Relaxed structures: FeSn with Cu on 3 of 12 Fe sites

The cell and atoms relaxed within their starting symmetry. The learned potential PET-MAD chose the sites of any additives.

The crystal (Cu3Fe9Sn12), relaxed in r2SCAN:
{"group": "P-1", "cell": {"a": 6.982, "b": 6.983, "c": 10.287, "alpha": 108.21, "beta": 106.23, "gamma": 97.17}, "sites": [["Cu", "1g", 0, 0.5, 0.5], ["Cu", "2i", 0.2441, 0.5031, 0.7436], ["Fe", "1a", 0, 0, 0], ["Fe", "1e", 0.5, 0.5, 0], ["Fe", "1f", 0.5, 0, 0.5], ["Fe", "2i", 0.1257, 0.2516, 0.8779], ["Fe", "2i", 0.2501, 0.0072, 0.2493], ["Fe", "2i", 0.3824, 0.7624, 0.624], ["Sn", "2i", 0.0887, 0.8424, 0.75], ["Sn", "2i", 0.1264, 0.7517, 0.3719], ["Sn", "2i", 0.1668, 0.6651, 0.9998], ["Sn", "2i", 0.3351, 0.337, 0.498], ["Sn", "2i", 0.3786, 0.2534, 0.1242], ["Sn", "2i", 0.4192, 0.1723, 0.7527]]}
